Relaxed structures from a DFT study of interstitial C at the coincidence interface of Pnma NiSi(010) with Ta-terminated WC-type TaN(0001)

They can include metastable forms and reference structures, such as a clean host or a free molecule. Learned potentials proposed many of the starting structures, and made any amorphous part.

A slab (CN57Ni72Si72Ta76), relaxed in r2SCAN with the first 58 atoms held:
278
Lattice="5.1101 5.5699 0 -15.3303 11.1397 0 0 0 34.4" pbc="T T F"
N -0.074 0.085 13.691
N -1.903 2.437 13.698
N 1.021 2.714 13.693
N -3.801 4.75 13.738
N -0.84 5.051 13.725
N 2.139 5.364 13.677
N 0.242 7.666 13.691
N -10.554 9.184 13.733
N -7.588 9.476 13.725
N -4.634 9.766 13.745
N -12.416 11.509 13.699
N -9.488 11.824 13.68
N -6.497 12.125 13.7
N -11.359 14.149 13.678
N -8.415 14.457 13.674
N -8.675 6.841 13.757
N -5.695 7.109 13.754
N -2.747 7.384 13.77
N -1.7 10.045 13.775
Ta 0.819 4.392 15.137
Ta 1.862 7.042 15.098
Ta -7.904 11.197 15.1
Ta -12.706 13.131 15.128
Ta -9.766 13.466 15.105
Ta -6.839 13.784 15.136
Ta -0.34 1.745 15.156
Ta -2.147 4.115 15.248
Ta 3.726 4.629 15.182
Ta -7.13 6.185 15.24
Ta -4.139 6.348 15.224
Ta -1.116 6.737 15.195
Ta -8.928 8.512 15.241
Ta -5.986 8.781 15.188
Ta -3.072 9.076 15.245
Ta -0.087 9.301 15.15
Ta -13.846 10.562 15.159
Ta -10.824 10.837 15.226
Ta -4.951 11.445 15.183
Si 2.403 5.701 17.246
Ni -6.505 12.171 17.19
Ni 1.123 1.718 17.268
Si -0.159 3.743 17.339
Ni 0.737 7.537 17.307
Si -10.601 8.76 17.346
Si -7.922 10.109 17.319
Si -12.514 11.301 17.301
Si -9.82 14.911 17.269
Ni -1.857 2.303 17.388
Si -2.525 5.937 17.367
Si -5.017 9.732 17.426
Si -2.6 10.581 17.409
Ni -8.991 12.522 17.361
Ni -11.563 13.456 17.361
Si -5.064 4.278 17.529
Ni -9.11 6.964 17.486
Ni -4.237 7.472 17.526
Ni -6.747 7.99 17.485
Ni -1.676 8.162 17.463
C -3.789 4.77 5.301
Ta -0.299 1.724 6.503
Ta -5.167 3.783 6.474
Ta -2.225 4.091 6.455
Ta 0.776 4.388 6.512
Ta 3.723 4.678 6.502
Ta -4.084 6.432 6.478
Ta -1.14 6.694 6.548
Ta 1.826 7.018 6.527
Ta -8.909 8.481 6.531
Ta -5.975 8.792 6.544
Ta -13.75 10.526 6.501
Ta -10.791 10.824 6.51
Ta -7.836 11.123 6.519
Ta -4.872 11.416 6.537
Ta -12.674 13.17 6.5
Ta -9.717 13.463 6.502
Ta -6.752 13.756 6.514
Ta -7.035 6.142 6.558
Ta -3.013 9.094 6.554
N -0.043 0.082 7.97
N -1.929 2.416 7.982
N 1.037 2.717 7.97
N -3.832 4.772 8.012
N -0.85 5.065 7.996
N 2.104 5.36 7.972
N -8.648 6.825 8.006
N -5.717 7.126 8.02
N -2.741 7.417 8.013
N 0.209 7.685 7.991
N -10.527 9.167 7.987
N -7.573 9.463 8.001
N -4.622 9.76 8.013
N -1.684 10.056 8.024
N -12.412 11.512 7.971
N -9.455 11.805 7.979
N -6.496 12.1 7.991
N -11.34 14.152 7.967
N -8.378 14.444 7.973
Ta -0.327 1.745 9.379
Ta -5.176 3.793 9.406
Ta -2.212 4.086 9.392
Ta 0.747 4.381 9.385
Ta 3.708 4.675 9.378
Ta -7.053 6.141 9.431
Ta -4.099 6.433 9.416
Ta -1.142 6.724 9.41
Ta 1.822 7.021 9.389
Ta -8.932 8.488 9.412
Ta -5.977 8.781 9.424
Ta -3.022 9.07 9.431
Ta -13.773 10.538 9.379
Ta -10.815 10.831 9.389
Ta -7.857 11.126 9.396
Ta -4.898 11.42 9.416
Ta -12.697 13.176 9.377
Ta -9.739 13.47 9.377
Ta -6.779 13.764 9.391
N -0.053 0.082 10.825
N -1.932 2.433 10.834
N 1.023 2.721 10.826
N -0.864 5.061 10.849
N 2.101 5.358 10.825
N 0.209 7.703 10.85
N -10.543 9.174 10.846
N -12.425 11.513 10.829
N -9.471 11.807 10.832
N -6.506 12.106 10.844
N -11.351 14.155 10.821
N -8.391 14.451 10.825
N -3.823 4.77 10.86
N -8.659 6.828 10.873
N -5.704 7.115 10.879
N -2.752 7.406 10.877
N -7.587 9.463 10.858
N -4.627 9.757 10.876
N -1.672 10.046 10.882
Ta -0.326 1.746 12.268
Ta -5.168 3.787 12.299
Ta -2.206 4.086 12.3
Ta 0.754 4.38 12.273
Ta 3.706 4.676 12.267
Ta -7.054 6.138 12.331
Ta -4.094 6.425 12.322
Ta -1.135 6.719 12.302
Ta 1.832 7.02 12.263
Ta -8.935 8.493 12.312
Ta -5.977 8.777 12.314
Ta -3.018 9.065 12.332
Ta -13.777 10.54 12.27
Ta -10.822 10.831 12.289
Ta -7.861 11.128 12.273
Ta -4.9 11.422 12.306
Ta -12.702 13.176 12.262
Ta -9.747 13.474 12.254
Ta -6.784 13.772 12.279
Si -0.546 1.053 18.804
Ni 3.73 4.474 18.803
Si 2.021 2.976 18.875
Ni -14.126 10.656 18.909
Si -7.918 13.857 18.858
Si -3.3 3.03 19.012
Ni -1.588 4.534 19.008
Ni 0.965 5.111 18.954
Si -0.669 6.734 18.994
Ni -11.55 10.015 19.029
Si -10.634 12.147 18.975
Ni -4.058 5.281 19.214
Si -5.769 6.777 19.166
Si -8.232 8.352 19.191
Si -3.162 8.532 19.222
Ni -6.532 10.004 19.184
Si -5.615 12.191 19.241
Ni -1.456 10.085 19.287
Ni -8.997 10.613 19.261
Ni -3.972 10.691 19.326
Ni 1.034 1.657 20.542
Ni -1.579 2.327 20.519
Si 2.676 5.703 20.506
Ni -11.697 13.508 20.532
Si -10.002 15.002 20.546
Si 0.105 3.828 20.599
Si -12.573 11.317 20.607
Ni 0.979 7.25 20.679
Ni -9.122 12.823 20.677
Si -4.97 3.889 20.85
Si -2.412 5.78 20.778
Ni -1.548 7.945 20.824
Si -10.057 9.383 20.779
Si -7.45 11.275 20.846
Ni -6.622 13.474 20.817
Si -7.487 5.748 20.944
Ni -9.187 7.221 20.938
Ni -4.112 7.268 20.901
Si -4.987 9.446 20.925
Ni -6.648 7.922 20.951
Si -0.589 1.069 22.187
Si 1.998 2.927 22.196
Ni 3.67 4.455 22.186
Ni -14.212 10.732 22.246
Si -3.118 2.928 22.322
Ni -1.437 4.443 22.332
Ni 1.106 5.113 22.255
Si -10.79 12.264 22.275
Si -8.253 14.135 22.343
Si -0.565 6.637 22.409
Ni -11.669 10.062 22.357
Ni -9.118 10.727 22.393
Ni -3.989 5.132 22.499
Si -3.115 8.521 22.547
Si -5.699 12.208 22.534
Si -5.677 6.646 22.6
Si -8.233 8.537 22.569
Ni -6.548 10.033 22.598
Ni -1.43 10.028 22.583
Ni -3.998 10.696 22.605
Ni 1.026 1.679 23.886
Ni -1.502 2.314 23.89
Si 0.183 3.828 23.939
Si 2.704 5.639 23.913
Ni -11.783 13.536 23.91
Si -10.1 15.071 23.925
Ni 1.071 7.197 24
Si -12.589 11.354 23.979
Ni -9.229 12.892 23.985
Si -2.35 5.71 24.091
Si -10.135 9.491 24.069
Ni -6.687 13.552 24.101
Si -4.889 3.846 24.196
Ni -4.033 7.224 24.209
Ni -9.221 7.253 24.184
Ni -1.462 7.899 24.154
Si -7.581 11.36 24.151
Si -7.51 5.705 24.306
Ni -6.638 7.896 24.286
Si -4.965 9.424 24.289
Si -0.644 1.001 25.483
Ni -14.198 10.773 25.534
Si -2.931 2.837 25.613
Ni -1.321 4.439 25.621
Ni 3.617 4.403 25.589
Ni 1.159 5.001 25.604
Ni -9.202 10.777 25.678
Si -10.743 12.473 25.654
Si -8.307 14.222 25.669
Si 1.927 2.76 25.761
Si -0.41 6.582 25.775
Si -3.032 8.561 25.8
Si -8.371 8.668 25.771
Ni -6.642 10.099 25.816
Ni -11.71 10.21 25.775
Si -5.788 12.267 25.789
Ni -3.882 5.036 25.899
Si -5.597 6.554 25.908
Ni -1.302 9.994 25.948
Ni -4.063 10.75 25.916
Ni 1.417 7.023 27.229
Ni -6.757 7.965 27.162
Ni 0.698 1.365 27.285
Ni -3.974 7.249 27.305
Ni -9.335 7.411 27.311
Ni -1.379 7.801 27.342
Si -12.57 11.662 27.345
Ni -6.869 13.576 27.313
Ni -11.612 13.81 27.341
Si 0.047 3.618 27.406
Si -2.238 5.775 27.444
Si -4.709 3.529 27.49
Si -7.577 5.981 27.516
Si -10.196 9.469 27.486
Si -10.338 15.864 27.499
Si 2.305 4.78 27.626
Si -5.08 9.271 27.584
Si -8.013 11.512 27.574
Ni -2.4 3.583 27.72
Si -1.512 1.459 27.845
Ni -10.301 11.685 27.762
Ni -2.945 9.498 27.898
Ni -5.868 11.288 27.866
Si -9.238 13.717 27.886

A slab (CN57Ni72Si72Ta76), relaxed in r2SCAN with the first 58 atoms held:
278
Lattice="5.1101 5.5699 0 -15.3303 11.1397 0 0 0 34.4" pbc="T T F"
N -0.074 0.085 13.691
N -1.903 2.437 13.698
N 1.021 2.714 13.693
N -3.801 4.75 13.738
N -0.84 5.051 13.725
N 2.139 5.364 13.677
N 0.242 7.666 13.691
N -10.554 9.184 13.733
N -7.588 9.476 13.725
N -4.634 9.766 13.745
N -12.416 11.509 13.699
N -9.488 11.824 13.68
N -6.497 12.125 13.7
N -11.359 14.149 13.678
N -8.415 14.457 13.674
N -8.675 6.841 13.757
N -5.695 7.109 13.754
N -2.747 7.384 13.77
N -1.7 10.045 13.775
Ta 0.819 4.392 15.137
Ta 1.862 7.042 15.098
Ta -7.904 11.197 15.1
Ta -12.706 13.131 15.128
Ta -9.766 13.466 15.105
Ta -6.839 13.784 15.136
Ta -0.34 1.745 15.156
Ta -2.147 4.115 15.248
Ta 3.726 4.629 15.182
Ta -7.13 6.185 15.24
Ta -4.139 6.348 15.224
Ta -1.116 6.737 15.195
Ta -8.928 8.512 15.241
Ta -5.986 8.781 15.188
Ta -3.072 9.076 15.245
Ta -0.087 9.301 15.15
Ta -13.846 10.562 15.159
Ta -10.824 10.837 15.226
Ta -4.951 11.445 15.183
Si 2.403 5.701 17.246
Ni -6.505 12.171 17.19
Ni 1.123 1.718 17.268
Si -0.159 3.743 17.339
Ni 0.737 7.537 17.307
Si -10.601 8.76 17.346
Si -7.922 10.109 17.319
Si -12.514 11.301 17.301
Si -9.82 14.911 17.269
Ni -1.857 2.303 17.388
Si -2.525 5.937 17.367
Si -5.017 9.732 17.426
Si -2.6 10.581 17.409
Ni -8.991 12.522 17.361
Ni -11.563 13.456 17.361
Si -5.064 4.278 17.529
Ni -9.11 6.964 17.486
Ni -4.237 7.472 17.526
Ni -6.747 7.99 17.485
Ni -1.676 8.162 17.463
C -14.137 12.179 5.386
Ta -13.72 10.471 6.446
Ta -0.356 1.781 6.464
Ta -5.157 3.811 6.538
Ta -2.203 4.111 6.526
Ta 0.747 4.45 6.517
Ta 3.667 4.652 6.505
Ta -7.03 6.136 6.548
Ta -4.081 6.444 6.545
Ta -1.129 6.752 6.537
Ta 1.821 7.043 6.526
Ta -8.894 8.46 6.537
Ta -5.948 8.767 6.545
Ta -2.999 9.076 6.548
Ta -10.732 10.779 6.508
Ta -7.823 11.099 6.527
Ta -4.876 11.4 6.535
Ta -12.651 13.179 6.451
Ta -9.735 13.445 6.507
Ta -6.755 13.741 6.514
N -0.065 0.084 7.947
N -12.409 11.498 7.939
N -1.977 2.456 7.993
N 1.008 2.732 7.95
N -3.819 4.786 8.008
N -0.863 5.086 7.991
N 2.094 5.368 7.976
N -8.647 6.816 8.011
N -5.694 7.115 8.02
N -2.742 7.419 8.016
N 0.212 7.72 8.003
N -10.518 9.151 7.989
N -7.565 9.449 8.006
N -4.615 9.751 8.016
N -1.664 10.053 8.02
N -9.446 11.791 7.979
N -6.493 12.089 7.991
N -11.336 14.158 7.953
N -8.377 14.407 7.97
Ta -0.334 1.748 9.368
Ta -5.174 3.803 9.419
Ta -2.217 4.099 9.408
Ta 0.742 4.385 9.387
Ta 3.706 4.679 9.374
Ta -7.052 6.14 9.432
Ta -4.096 6.438 9.428
Ta -1.14 6.736 9.416
Ta 1.816 7.029 9.398
Ta -8.93 8.479 9.416
Ta -5.974 8.775 9.426
Ta -3.02 9.074 9.432
Ta -13.777 10.535 9.36
Ta -10.817 10.824 9.386
Ta -7.854 11.116 9.4
Ta -4.898 11.414 9.417
Ta -12.704 13.172 9.362
Ta -9.742 13.462 9.379
Ta -6.781 13.756 9.392
N -0.055 0.085 10.811
N -1.933 2.435 10.834
N 1.021 2.72 10.814
N 2.1 5.358 10.825
N -10.544 9.171 10.845
N -12.431 11.513 10.814
N -9.473 11.804 10.829
N -6.506 12.103 10.845
N -11.355 14.153 10.812
N -8.394 14.45 10.817
N -3.82 4.774 10.869
N -0.862 5.068 10.854
N -8.659 6.825 10.874
N -5.704 7.114 10.882
N -2.747 7.411 10.88
N 0.212 7.706 10.854
N -7.585 9.459 10.861
N -4.625 9.754 10.876
N -1.673 10.049 10.885
Ta -0.325 1.746 12.264
Ta -5.168 3.789 12.306
Ta -2.204 4.088 12.306
Ta 0.755 4.38 12.273
Ta 3.706 4.676 12.264
Ta -7.055 6.139 12.333
Ta -4.093 6.427 12.328
Ta -1.135 6.721 12.306
Ta 1.834 7.02 12.267
Ta -8.936 8.492 12.314
Ta -5.978 8.777 12.316
Ta -3.019 9.066 12.335
Ta -13.778 10.539 12.263
Ta -10.823 10.83 12.287
Ta -7.862 11.127 12.274
Ta -4.901 11.421 12.307
Ta -12.703 13.175 12.255
Ta -9.749 13.473 12.252
Ta -6.785 13.772 12.279
Si -0.546 1.054 18.806
Ni 3.729 4.473 18.804
Si 2.021 2.975 18.876
Ni -14.127 10.655 18.91
Si -7.922 13.858 18.861
Si -3.301 3.028 19.014
Ni -1.589 4.532 19.008
Ni 0.965 5.11 18.955
Si -0.67 6.733 18.994
Ni -11.551 10.014 19.03
Si -10.634 12.146 18.975
Ni -4.058 5.279 19.215
Si -5.769 6.776 19.166
Si -8.232 8.35 19.192
Si -3.162 8.529 19.224
Ni -6.533 10.002 19.184
Si -5.615 12.189 19.241
Ni -1.457 10.082 19.288
Ni -8.999 10.61 19.261
Ni -3.973 10.689 19.326
Ni 1.033 1.655 20.543
Ni -1.58 2.325 20.522
Si 2.676 5.701 20.508
Ni -11.698 13.506 20.533
Si -10.003 14.999 20.547
Si 0.104 3.827 20.599
Si -12.574 11.315 20.609
Ni 0.978 7.246 20.681
Ni -9.123 12.82 20.679
Si -2.413 5.777 20.78
Ni -1.549 7.941 20.826
Si -10.058 9.38 20.78
Si -7.453 11.271 20.847
Ni -6.623 13.471 20.818
Si -4.971 3.886 20.85
Si -7.488 5.744 20.945
Ni -9.189 7.218 20.939
Ni -4.114 7.264 20.903
Si -4.988 9.442 20.925
Ni -6.649 7.919 20.953
Si -0.589 1.066 22.189
Si 1.997 2.924 22.198
Ni 3.67 4.452 22.187
Ni -14.213 10.729 22.247
Si -3.121 2.923 22.325
Ni -1.439 4.438 22.334
Ni 1.105 5.109 22.257
Si -10.791 12.261 22.277
Si -8.254 14.131 22.346
Si -0.568 6.632 22.411
Ni -11.67 10.058 22.358
Ni -9.12 10.722 22.395
Ni -3.992 5.127 22.501
Si -3.117 8.515 22.55
Si -5.7 12.204 22.535
Si -5.68 6.641 22.602
Si -8.235 8.533 22.571
Ni -6.549 10.028 22.599
Ni -1.432 10.023 22.585
Ni -3.999 10.692 22.606
Ni 1.026 1.676 23.889
Ni -1.504 2.309 23.892
Si 0.181 3.823 23.94
Si 2.703 5.634 23.915
Ni -11.784 13.532 23.913
Si -10.101 15.067 23.927
Ni 1.069 7.191 24.002
Si -12.59 11.349 23.982
Ni -9.23 12.887 23.989
Si -2.352 5.704 24.093
Si -10.137 9.485 24.07
Ni -6.688 13.547 24.103
Si -4.892 3.841 24.198
Ni -9.223 7.247 24.186
Ni -4.036 7.217 24.212
Ni -1.465 7.893 24.158
Si -7.582 11.355 24.153
Si -7.512 5.699 24.308
Ni -6.64 7.89 24.289
Si -4.967 9.419 24.29
Si -0.646 0.996 25.484
Ni -14.199 10.767 25.537
Si -2.933 2.83 25.615
Ni -1.324 4.433 25.624
Ni 3.616 4.398 25.593
Ni 1.157 4.995 25.606
Ni -9.203 10.771 25.679
Si -10.745 12.466 25.656
Si -8.307 14.217 25.672
Si 1.926 2.755 25.764
Si -0.412 6.576 25.778
Si -3.036 8.553 25.804
Si -8.374 8.661 25.774
Ni -6.645 10.092 25.819
Ni -11.711 10.205 25.778
Si -5.79 12.261 25.792
Ni -3.886 5.029 25.903
Si -5.6 6.547 25.911
Ni -4.065 10.743 25.919
Ni -1.306 9.986 25.951
Ni 1.416 7.015 27.231
Ni -6.761 7.958 27.165
Ni 0.697 1.36 27.287
Ni -3.977 7.241 27.309
Ni -9.337 7.404 27.316
Ni -1.384 7.794 27.345
Si -12.572 11.655 27.349
Ni -6.871 13.568 27.317
Ni -11.612 13.803 27.344
Si 0.045 3.614 27.409
Si -2.24 5.767 27.448
Si -4.712 3.519 27.492
Si -7.579 5.973 27.52
Si -10.198 9.462 27.489
Si -10.337 15.856 27.501
Si 2.304 4.774 27.627
Si -5.084 9.263 27.585
Si -8.014 11.503 27.575
Ni -2.404 3.575 27.722
Si -1.512 1.453 27.848
Ni -10.302 11.678 27.763
Ni -2.95 9.491 27.901
Ni -5.868 11.281 27.869
Si -9.238 13.709 27.889

A slab (CN57Ni72Si72Ta76), relaxed in r2SCAN with the first 58 atoms held:
278
Lattice="5.1101 5.5699 0 -15.3303 11.1397 0 0 0 34.4" pbc="T T F"
N -0.074 0.085 13.691
N -1.903 2.437 13.698
N 1.021 2.714 13.693
N -3.801 4.75 13.738
N -0.84 5.051 13.725
N 2.139 5.364 13.677
N 0.242 7.666 13.691
N -10.554 9.184 13.733
N -7.588 9.476 13.725
N -4.634 9.766 13.745
N -12.416 11.509 13.699
N -9.488 11.824 13.68
N -6.497 12.125 13.7
N -11.359 14.149 13.678
N -8.415 14.457 13.674
N -8.675 6.841 13.757
N -5.695 7.109 13.754
N -2.747 7.384 13.77
N -1.7 10.045 13.775
Ta 0.819 4.392 15.137
Ta 1.862 7.042 15.098
Ta -7.904 11.197 15.1
Ta -12.706 13.131 15.128
Ta -9.766 13.466 15.105
Ta -6.839 13.784 15.136
Ta -0.34 1.745 15.156
Ta -2.147 4.115 15.248
Ta 3.726 4.629 15.182
Ta -7.13 6.185 15.24
Ta -4.139 6.348 15.224
Ta -1.116 6.737 15.195
Ta -8.928 8.512 15.241
Ta -5.986 8.781 15.188
Ta -3.072 9.076 15.245
Ta -0.087 9.301 15.15
Ta -13.846 10.562 15.159
Ta -10.824 10.837 15.226
Ta -4.951 11.445 15.183
Si 2.403 5.701 17.246
Ni -6.505 12.171 17.19
Ni 1.123 1.718 17.268
Si -0.159 3.743 17.339
Ni 0.737 7.537 17.307
Si -10.601 8.76 17.346
Si -7.922 10.109 17.319
Si -12.514 11.301 17.301
Si -9.82 14.911 17.269
Ni -1.857 2.303 17.388
Si -2.525 5.937 17.367
Si -5.017 9.732 17.426
Si -2.6 10.581 17.409
Ni -8.991 12.522 17.361
Ni -11.563 13.456 17.361
Si -5.064 4.278 17.529
Ni -9.11 6.964 17.486
Ni -4.237 7.472 17.526
Ni -6.747 7.99 17.485
Ni -1.676 8.162 17.463
Ta -9.525 8.308 5.04
C -7.67 8.526 5.635
Ta -0.308 1.733 6.498
Ta -5.188 3.831 6.529
Ta -2.206 4.099 6.519
Ta 0.758 4.385 6.505
Ta 3.719 4.661 6.497
Ta -7.225 6.362 6.51
Ta -4.068 6.449 6.541
Ta -1.111 6.757 6.529
Ta 1.835 7.023 6.508
Ta -2.962 9.149 6.546
Ta -13.739 10.48 6.512
Ta -10.816 10.684 6.515
Ta -7.894 10.675 6.514
Ta -12.684 13.146 6.499
Ta -9.741 13.399 6.497
Ta -6.79 13.698 6.548
Ta -5.82 8.765 6.561
Ta -4.9 11.477 6.579
N -0.061 0.074 7.965
N -1.936 2.432 7.974
N 1.021 2.716 7.966
N -3.811 4.785 8
N -0.857 5.07 7.982
N 2.099 5.357 7.968
N -5.672 7.131 8.027
N -2.721 7.419 7.999
N 0.22 7.717 7.987
N -1.657 10.068 8.003
N -12.45 11.498 7.976
N -9.466 11.75 7.973
N -6.465 12.087 8.015
N -11.351 14.132 7.96
N -8.423 14.422 7.984
N -8.615 6.766 8.083
N -10.662 9.193 8.063
N -7.482 9.49 8.129
N -4.567 9.76 8.053
Ta -8.929 8.491 9.34
Ta -0.335 1.742 9.376
Ta -5.166 3.805 9.408
Ta -2.211 4.092 9.398
Ta 0.744 4.382 9.381
Ta 3.699 4.669 9.373
Ta -7.039 6.143 9.422
Ta -4.084 6.438 9.423
Ta -1.132 6.731 9.406
Ta 1.821 7.024 9.383
Ta -5.953 8.788 9.443
Ta -2.999 9.072 9.432
Ta -13.797 10.529 9.383
Ta -10.836 10.826 9.394
Ta -7.843 11.126 9.401
Ta -4.872 11.419 9.433
Ta -12.711 13.168 9.375
Ta -9.752 13.451 9.374
Ta -6.795 13.758 9.404
N -0.062 0.08 10.823
N -1.933 2.432 10.832
N 1.017 2.721 10.823
N -0.861 5.066 10.848
N 2.097 5.357 10.822
N 0.216 7.706 10.847
N -10.547 9.172 10.847
N -12.436 11.511 10.832
N -9.476 11.803 10.841
N -11.358 14.15 10.819
N -8.405 14.446 10.832
N -3.813 4.772 10.866
N -8.648 6.837 10.87
N -5.693 7.113 10.89
N -2.738 7.409 10.879
N -7.588 9.461 10.858
N -4.609 9.756 10.892
N -1.661 10.052 10.883
N -6.503 12.103 10.863
Ta -0.328 1.745 12.268
Ta -5.165 3.788 12.301
Ta -2.204 4.087 12.303
Ta 0.754 4.38 12.272
Ta 3.703 4.674 12.265
Ta -7.051 6.141 12.328
Ta -4.09 6.427 12.325
Ta -1.132 6.72 12.302
Ta 1.833 7.02 12.262
Ta -8.935 8.495 12.294
Ta -5.975 8.778 12.316
Ta -3.013 9.067 12.333
Ta -13.782 10.538 12.271
Ta -10.825 10.829 12.289
Ta -7.862 11.126 12.272
Ta -4.897 11.424 12.308
Ta -12.706 13.174 12.261
Ta -9.751 13.471 12.254
Ta -6.784 13.771 12.281
Si -0.547 1.053 18.803
Ni 3.729 4.473 18.802
Si 2.02 2.976 18.874
Ni -14.127 10.656 18.908
Si -7.921 13.858 18.858
Si -3.301 3.029 19.012
Ni -1.589 4.533 19.006
Ni 0.965 5.11 18.953
Si -0.67 6.733 18.992
Ni -11.552 10.014 19.029
Si -10.635 12.146 18.973
Ni -4.058 5.28 19.214
Si -5.77 6.775 19.164
Si -8.234 8.351 19.19
Si -3.162 8.53 19.222
Ni -6.533 10.002 19.183
Si -5.616 12.189 19.24
Ni -1.457 10.082 19.287
Ni -8.999 10.611 19.259
Ni -3.974 10.689 19.326
Ni 1.032 1.656 20.54
Ni -1.58 2.325 20.518
Si 2.675 5.701 20.505
Ni -11.698 13.507 20.53
Si -10.003 15 20.544
Si 0.103 3.826 20.596
Si -12.575 11.316 20.606
Ni 0.978 7.246 20.677
Ni -9.124 12.821 20.675
Si -4.971 3.885 20.848
Si -2.413 5.778 20.777
Ni -1.55 7.942 20.823
Si -10.059 9.38 20.777
Si -7.453 11.273 20.845
Ni -6.624 13.472 20.816
Si -7.489 5.745 20.943
Ni -9.189 7.218 20.936
Ni -4.114 7.264 20.9
Ni -6.65 7.92 20.949
Si -4.989 9.442 20.923
Si -0.59 1.067 22.185
Si 1.997 2.924 22.194
Ni 3.669 4.452 22.183
Ni -14.214 10.73 22.244
Si -3.121 2.924 22.32
Ni -1.44 4.438 22.33
Ni 1.105 5.109 22.253
Si -10.792 12.262 22.273
Si -8.255 14.133 22.341
Si -0.568 6.632 22.407
Ni -11.671 10.059 22.354
Ni -9.121 10.724 22.391
Ni -3.992 5.127 22.496
Si -3.118 8.516 22.546
Si -5.701 12.204 22.531
Si -5.681 6.641 22.597
Si -8.236 8.534 22.567
Ni -6.55 10.029 22.595
Ni -1.433 10.023 22.58
Ni -4 10.692 22.602
Ni 1.025 1.676 23.884
Ni -1.504 2.309 23.887
Si 0.18 3.824 23.936
Si 2.702 5.634 23.911
Ni -11.785 13.533 23.908
Si -10.103 15.068 23.923
Ni 1.068 7.192 23.997
Si -12.591 11.351 23.977
Ni -9.232 12.889 23.983
Si -2.353 5.704 24.089
Si -10.138 9.486 24.066
Si -7.584 11.356 24.148
Ni -6.69 13.548 24.098
Si -4.893 3.841 24.193
Ni -9.224 7.248 24.181
Ni -4.037 7.218 24.206
Ni -1.465 7.893 24.152
Si -7.513 5.7 24.303
Ni -6.641 7.891 24.283
Si -4.968 9.419 24.285
Si -0.647 0.997 25.48
Ni -14.2 10.769 25.532
Si -2.934 2.831 25.61
Ni -1.325 4.434 25.618
Ni 3.615 4.399 25.588
Ni 1.156 4.995 25.601
Ni -9.204 10.772 25.674
Si -10.746 12.468 25.651
Si -8.309 14.218 25.667
Si 1.924 2.755 25.76
Si -0.413 6.576 25.773
Si -3.037 8.554 25.797
Si -8.376 8.663 25.767
Ni -6.646 10.093 25.812
Ni -11.713 10.205 25.773
Si -5.792 12.261 25.785
Ni -3.886 5.029 25.896
Si -5.601 6.546 25.904
Ni -1.307 9.986 25.944
Ni -4.066 10.744 25.912
Ni 1.416 7.016 27.225
Ni -6.761 7.958 27.157
Ni 0.695 1.361 27.282
Ni -3.978 7.242 27.301
Ni -9.338 7.405 27.308
Ni -1.386 7.794 27.338
Si -12.573 11.656 27.344
Ni -6.872 13.569 27.309
Ni -11.614 13.804 27.338
Si 0.043 3.615 27.405
Si -2.242 5.768 27.442
Si -4.714 3.52 27.486
Si -7.581 5.974 27.513
Si -10.199 9.462 27.483
Si -10.339 15.858 27.497
Si 2.303 4.774 27.623
Si -5.086 9.263 27.58
Si -8.016 11.504 27.57
Ni -2.405 3.576 27.716
Si -1.514 1.454 27.844
Ni -10.304 11.679 27.758
Ni -2.951 9.491 27.893
Ni -5.87 11.282 27.862
Si -9.24 13.71 27.882
